Relaxed structures from a DFT study of the reaction Si2H6(g) → SiH3* + SiH3* (dissociative adsorption; SiH3 goes to the Sb atom and SiH3 to the Si atom) at the two atoms of one dimer (bare Si and bare Sb) on otherwise H-covered Si(001)-2×1

They can include metastable forms and reference structures, such as a clean host or a free molecule. Learned potentials proposed many of the starting structures, and made any amorphous part.

A slab (H52SbSi113, net moment 1 μB), relaxed in r2SCAN+rVV10 with the first 64 atoms held:
166
Lattice="15.3748 0 0 0 15.3748 0 0 0 27.5" pbc="T T F"
H 1.922 0.789 6
H 5.766 0.789 6
H 9.609 0.789 6
H 13.453 0.789 6
H 1.922 3.055 6
H 5.766 3.055 6
H 9.609 3.055 6
H 13.453 3.055 6
H 1.922 4.633 6
H 5.766 4.633 6
H 9.609 4.633 6
H 13.453 4.633 6
H 1.922 6.899 6
H 5.766 6.899 6
H 9.609 6.899 6
H 13.453 6.899 6
H 1.922 8.476 6
H 5.766 8.476 6
H 9.609 8.476 6
H 13.453 8.476 6
H 1.922 10.742 6
H 5.766 10.742 6
H 9.609 10.742 6
H 13.453 10.742 6
H 1.922 12.32 6
H 5.766 12.32 6
H 9.609 12.32 6
H 13.453 12.32 6
H 1.922 14.586 6
H 5.766 14.586 6
H 9.609 14.586 6
H 13.453 14.586 6
Si 1.922 1.922 6.968
Si 5.766 1.922 6.968
Si 9.609 1.922 6.968
Si 13.453 1.922 6.968
Si 1.922 5.766 6.968
Si 5.766 5.766 6.968
Si 9.609 5.766 6.968
Si 13.453 5.766 6.968
Si 1.922 9.609 6.968
Si 5.766 9.609 6.968
Si 9.609 9.609 6.968
Si 13.453 9.609 6.968
Si 1.922 13.453 6.968
Si 5.766 13.453 6.968
Si 9.609 13.453 6.968
Si 13.453 13.453 6.968
Si 0 1.922 8.327
Si 3.844 1.922 8.327
Si 7.687 1.922 8.327
Si 11.531 1.922 8.327
Si 0 5.766 8.327
Si 3.844 5.766 8.327
Si 7.687 5.766 8.327
Si 11.531 5.766 8.327
Si 0 9.609 8.327
Si 3.844 9.609 8.327
Si 7.687 9.609 8.327
Si 11.531 9.609 8.327
Si 0 13.453 8.327
Si 3.844 13.453 8.327
Si 7.687 13.453 8.327
Si 11.531 13.453 8.327
Si 3.875 0 9.682
Si 7.653 0 9.681
Si 11.562 0 9.685
Si 15.343 0 9.683
Si 3.873 3.843 9.682
Si 7.648 3.842 9.678
Si 11.561 3.844 9.682
Si 15.347 3.842 9.679
Si 3.878 7.687 9.683
Si 7.657 7.688 9.685
Si 11.565 7.687 9.683
Si 15.347 7.688 9.684
Si 3.875 11.532 9.681
Si 7.651 11.532 9.68
Si 11.563 11.53 9.681
Si 15.349 11.533 9.678
Si 1.921 0 10.956
Si 9.605 0 10.954
Si 1.922 3.841 10.956
Si 9.603 3.832 10.95
Si 1.925 7.687 10.959
Si 9.612 7.688 10.96
Si 1.924 11.533 10.956
Si 9.609 11.539 10.952
Si 5.764 -0.001 11.12
Si 13.456 0.001 11.121
Si 5.761 3.835 11.117
Si 13.453 3.829 11.11
Si 5.768 7.688 11.125
Si 13.456 7.69 11.121
Si 5.763 11.539 11.117
Si 13.455 11.544 11.109
Si 9.588 5.755 12.247
Si 1.921 1.92 12.27
Si 9.605 1.918 12.265
Si 1.924 5.763 12.268
Si 1.929 9.611 12.268
Si 9.602 9.619 12.253
Si 1.923 13.454 12.27
Si 9.605 13.456 12.262
Si 5.762 1.918 12.52
Si 13.455 1.918 12.523
Si 5.754 5.757 12.512
Si 13.487 5.752 12.496
Si 5.758 9.616 12.514
Si 13.491 9.626 12.498
Si 5.763 13.456 12.52
Si 13.456 13.456 12.521
Si 11.435 5.587 13.668
Si 7.794 9.643 13.746
Si 11.45 9.794 13.681
Si 11.418 13.481 13.746
Si 0.11 1.918 13.764
Si 3.733 1.919 13.762
Si 7.793 1.91 13.755
Si 11.42 1.895 13.751
Si 7.786 5.731 13.75
Si 0.117 5.759 13.769
Si 3.732 5.76 13.765
Si 0.123 9.616 13.768
Si 3.736 9.613 13.768
Si 0.111 13.455 13.762
Si 3.735 13.455 13.763
Si 7.795 13.464 13.753
Si 0.718 0 14.982
Si 3.126 0 14.981
Si 8.403 -0.001 14.975
Si 10.803 -0.001 14.974
Si 0.72 3.836 14.984
Si 3.127 3.838 14.982
Si 8.4 3.823 14.977
Si 10.8 3.779 14.985
Si 0.718 7.688 14.975
Si 3.125 7.686 14.976
Si 8.201 7.686 14.976
Si 0.722 11.538 14.984
Si 3.129 11.536 14.983
Si 8.402 11.554 14.975
Si 10.803 11.605 14.989
Sb 10.835 7.677 15.058
H 3.66 0.001 16.376
H 0.183 3.844 16.378
H 3.663 3.842 16.377
H 7.865 3.832 16.372
H 11.376 3.841 16.364
H 0.19 7.69 16.374
H 3.639 7.682 16.378
H 0.184 11.531 16.378
H 3.664 11.534 16.378
H 7.865 11.536 16.369
H 11.374 11.555 16.369
H 0.182 15.372 16.377
H 7.86 15.373 16.367
H 11.351 15.371 16.364
Si 7.474 7.769 17.197
H 6.055 8.205 17.251
H 13.093 6.926 17.366
Si 11.753 7.549 17.453
H 7.606 6.439 17.845
H 8.304 8.748 17.949
H 11.841 8.924 17.995
H 10.837 6.719 18.27

A slab (H52SbSi113, net moment 1 μB), relaxed in r2SCAN+rVV10 with the first 64 atoms held:
166
Lattice="15.3748 0 0 0 15.3748 0 0 0 27.5" pbc="T T F"
H 1.922 0.789 6
H 5.766 0.789 6
H 9.609 0.789 6
H 13.453 0.789 6
H 1.922 3.055 6
H 5.766 3.055 6
H 9.609 3.055 6
H 13.453 3.055 6
H 1.922 4.633 6
H 5.766 4.633 6
H 9.609 4.633 6
H 13.453 4.633 6
H 1.922 6.899 6
H 5.766 6.899 6
H 9.609 6.899 6
H 13.453 6.899 6
H 1.922 8.476 6
H 5.766 8.476 6
H 9.609 8.476 6
H 13.453 8.476 6
H 1.922 10.742 6
H 5.766 10.742 6
H 9.609 10.742 6
H 13.453 10.742 6
H 1.922 12.32 6
H 5.766 12.32 6
H 9.609 12.32 6
H 13.453 12.32 6
H 1.922 14.586 6
H 5.766 14.586 6
H 9.609 14.586 6
H 13.453 14.586 6
Si 1.922 1.922 6.968
Si 5.766 1.922 6.968
Si 9.609 1.922 6.968
Si 13.453 1.922 6.968
Si 1.922 5.766 6.968
Si 5.766 5.766 6.968
Si 9.609 5.766 6.968
Si 13.453 5.766 6.968
Si 1.922 9.609 6.968
Si 5.766 9.609 6.968
Si 9.609 9.609 6.968
Si 13.453 9.609 6.968
Si 1.922 13.453 6.968
Si 5.766 13.453 6.968
Si 9.609 13.453 6.968
Si 13.453 13.453 6.968
Si 0 1.922 8.327
Si 3.844 1.922 8.327
Si 7.687 1.922 8.327
Si 11.531 1.922 8.327
Si 0 5.766 8.327
Si 3.844 5.766 8.327
Si 7.687 5.766 8.327
Si 11.531 5.766 8.327
Si 0 9.609 8.327
Si 3.844 9.609 8.327
Si 7.687 9.609 8.327
Si 11.531 9.609 8.327
Si 0 13.453 8.327
Si 3.844 13.453 8.327
Si 7.687 13.453 8.327
Si 11.531 13.453 8.327
Si 3.875 0 9.682
Si 7.653 0 9.681
Si 11.562 0 9.685
Si 15.343 0 9.683
Si 3.874 3.842 9.68
Si 7.65 3.842 9.679
Si 11.563 3.844 9.682
Si 15.347 3.842 9.68
Si 3.878 7.687 9.683
Si 7.657 7.688 9.686
Si 11.566 7.688 9.684
Si 15.346 7.688 9.685
Si 3.874 11.532 9.68
Si 7.651 11.532 9.68
Si 11.562 11.529 9.683
Si 15.347 11.533 9.679
Si 1.921 0 10.956
Si 9.604 0 10.954
Si 1.923 3.841 10.957
Si 9.607 3.833 10.951
Si 1.925 7.687 10.959
Si 9.613 7.688 10.96
Si 1.923 11.533 10.956
Si 9.606 11.539 10.953
Si 5.764 0 11.12
Si 13.456 0.001 11.121
Si 5.761 3.833 11.114
Si 13.453 3.832 11.114
Si 5.769 7.687 11.125
Si 13.455 7.689 11.123
Si 5.761 11.542 11.115
Si 13.454 11.541 11.113
Si 9.598 5.755 12.248
Si 1.922 1.92 12.27
Si 9.604 1.918 12.265
Si 1.927 5.764 12.269
Si 1.926 9.611 12.268
Si 9.597 9.617 12.255
Si 1.922 13.454 12.27
Si 9.603 13.456 12.263
Si 5.762 1.918 12.52
Si 13.456 1.919 12.524
Si 5.755 5.755 12.508
Si 13.487 5.753 12.504
Si 5.755 9.619 12.509
Si 13.487 9.623 12.504
Si 5.762 13.457 12.519
Si 13.456 13.456 12.522
Si 11.419 1.895 13.749
Si 11.439 5.59 13.684
Si 7.79 5.729 13.737
Si 7.785 9.642 13.745
Si 11.443 9.785 13.688
Si 11.417 13.481 13.747
Si 0.111 1.919 13.765
Si 3.734 1.919 13.762
Si 7.792 1.91 13.756
Si 0.122 5.76 13.771
Si 3.737 5.76 13.765
Si 0.122 9.615 13.773
Si 3.736 9.615 13.764
Si 0.111 13.455 13.763
Si 3.735 13.455 13.762
Si 7.794 13.464 13.754
Si 0.719 0 14.983
Si 3.126 0 14.981
Si 8.402 -0.001 14.976
Si 10.803 -0.001 14.974
Si 0.724 3.836 14.986
Si 3.131 3.839 14.983
Si 8.4 3.826 14.973
Si 10.801 3.775 14.988
Si 0.728 7.688 14.979
Si 3.136 7.688 14.976
Si 8.161 7.682 14.974
Si 0.723 11.539 14.986
Si 3.13 11.536 14.983
Si 8.399 11.552 14.975
Si 10.8 11.603 14.988
Sb 10.801 7.686 15.075
H 3.661 0 16.376
H 7.86 -0.001 16.367
H 0.186 3.844 16.38
H 3.669 3.844 16.377
H 7.863 3.846 16.368
H 11.373 3.826 16.368
H 0.205 7.685 16.379
H 3.663 7.691 16.374
H 0.186 11.534 16.38
H 3.667 11.532 16.377
H 7.864 11.539 16.37
H 11.371 11.554 16.369
H 0.183 15.372 16.377
H 11.351 15.372 16.364
Si 7.244 7.626 17.133
H 6.262 6.515 17.223
H 6.563 8.912 17.436
Si 11.649 7.682 17.498
H 13.127 7.757 17.453
H 11.203 6.427 18.145
H 8.302 7.4 18.154
H 11.08 8.862 18.187

A slab (H52SbSi113, net moment 1 μB), relaxed in r2SCAN+rVV10 with the first 64 atoms held:
166
Lattice="15.3748 0 0 0 15.3748 0 0 0 27.5" pbc="T T F"
H 1.922 0.789 6
H 5.766 0.789 6
H 9.609 0.789 6
H 13.453 0.789 6
H 1.922 3.055 6
H 5.766 3.055 6
H 9.609 3.055 6
H 13.453 3.055 6
H 1.922 4.633 6
H 5.766 4.633 6
H 9.609 4.633 6
H 13.453 4.633 6
H 1.922 6.899 6
H 5.766 6.899 6
H 9.609 6.899 6
H 13.453 6.899 6
H 1.922 8.476 6
H 5.766 8.476 6
H 9.609 8.476 6
H 13.453 8.476 6
H 1.922 10.742 6
H 5.766 10.742 6
H 9.609 10.742 6
H 13.453 10.742 6
H 1.922 12.32 6
H 5.766 12.32 6
H 9.609 12.32 6
H 13.453 12.32 6
H 1.922 14.586 6
H 5.766 14.586 6
H 9.609 14.586 6
H 13.453 14.586 6
Si 1.922 1.922 6.968
Si 5.766 1.922 6.968
Si 9.609 1.922 6.968
Si 13.453 1.922 6.968
Si 1.922 5.766 6.968
Si 5.766 5.766 6.968
Si 9.609 5.766 6.968
Si 13.453 5.766 6.968
Si 1.922 9.609 6.968
Si 5.766 9.609 6.968
Si 9.609 9.609 6.968
Si 13.453 9.609 6.968
Si 1.922 13.453 6.968
Si 5.766 13.453 6.968
Si 9.609 13.453 6.968
Si 13.453 13.453 6.968
Si 0 1.922 8.327
Si 3.844 1.922 8.327
Si 7.687 1.922 8.327
Si 11.531 1.922 8.327
Si 0 5.766 8.327
Si 3.844 5.766 8.327
Si 7.687 5.766 8.327
Si 11.531 5.766 8.327
Si 0 9.609 8.327
Si 3.844 9.609 8.327
Si 7.687 9.609 8.327
Si 11.531 9.609 8.327
Si 0 13.453 8.327
Si 3.844 13.453 8.327
Si 7.687 13.453 8.327
Si 11.531 13.453 8.327
Si 3.875 0 9.682
Si 7.653 0 9.682
Si 11.563 0 9.685
Si 15.343 0 9.683
Si 3.873 3.843 9.681
Si 7.648 3.842 9.679
Si 11.56 3.845 9.683
Si 15.346 3.842 9.679
Si 3.877 7.687 9.683
Si 7.657 7.688 9.686
Si 11.565 7.687 9.684
Si 15.346 7.688 9.685
Si 3.876 11.532 9.681
Si 7.652 11.532 9.681
Si 11.564 11.53 9.682
Si 15.35 11.534 9.678
Si 1.922 -0.001 10.956
Si 9.604 0.001 10.954
Si 1.922 3.841 10.956
Si 9.603 3.833 10.951
Si 1.924 7.687 10.959
Si 9.612 7.688 10.96
Si 1.924 11.533 10.956
Si 9.61 11.539 10.952
Si 5.765 -0.001 11.12
Si 13.456 0.002 11.121
Si 5.76 3.835 11.116
Si 13.453 3.83 11.111
Si 5.768 7.688 11.125
Si 13.455 7.69 11.122
Si 5.763 11.539 11.117
Si 13.456 11.544 11.109
Si 9.587 5.755 12.25
Si 1.921 1.92 12.269
Si 9.604 1.918 12.266
Si 1.923 5.763 12.268
Si 1.929 9.611 12.268
Si 9.603 9.619 12.255
Si 1.923 13.453 12.27
Si 9.605 13.456 12.262
Si 5.762 1.917 12.52
Si 13.455 1.919 12.523
Si 5.753 5.757 12.511
Si 13.485 5.752 12.499
Si 5.758 9.616 12.514
Si 13.491 9.628 12.499
Si 5.763 13.456 12.519
Si 13.456 13.456 12.521
Si 11.434 5.589 13.672
Si 7.794 9.642 13.745
Si 11.452 9.799 13.683
Si 11.418 13.483 13.746
Si 0.11 1.918 13.764
Si 3.733 1.919 13.761
Si 7.792 1.91 13.755
Si 11.419 1.897 13.752
Si 7.784 5.73 13.752
Si 0.117 5.759 13.769
Si 3.732 5.76 13.765
Si 0.122 9.615 13.769
Si 3.737 9.612 13.769
Si 0.111 13.455 13.762
Si 3.735 13.455 13.762
Si 7.795 13.464 13.753
Si 0.718 -0.001 14.982
Si 3.126 -0.001 14.981
Si 10.803 0 14.974
Si 0.721 3.835 14.984
Si 3.128 3.838 14.982
Si 8.399 3.823 14.978
Si 10.799 3.78 14.987
Si 0.718 7.687 14.977
Si 3.125 7.685 14.977
Si 8.198 7.685 14.977
Si 0.723 11.538 14.985
Si 3.13 11.535 14.983
Si 8.403 11.553 14.975
Si 10.803 11.608 14.991
Si 8.402 15.373 14.975
Sb 10.834 7.677 15.065
H 3.661 0.001 16.375
H 0.185 3.841 16.379
H 3.664 3.842 16.376
H 7.861 3.83 16.372
H 11.375 3.837 16.366
H 0.193 7.688 16.376
H 3.64 7.68 16.378
H 0.184 11.533 16.378
H 3.666 11.534 16.378
H 7.864 11.537 16.369
H 11.374 11.559 16.371
H 0.183 15.372 16.377
H 7.859 15.373 16.367
H 11.35 15.372 16.364
Si 7.447 7.802 17.188
H 6.061 8.335 17.22
H 13.085 6.976 17.406
Si 11.705 7.509 17.476
H 7.479 6.467 17.839
H 8.329 8.724 17.952
H 11.688 8.86 18.081
H 10.82 6.587 18.223
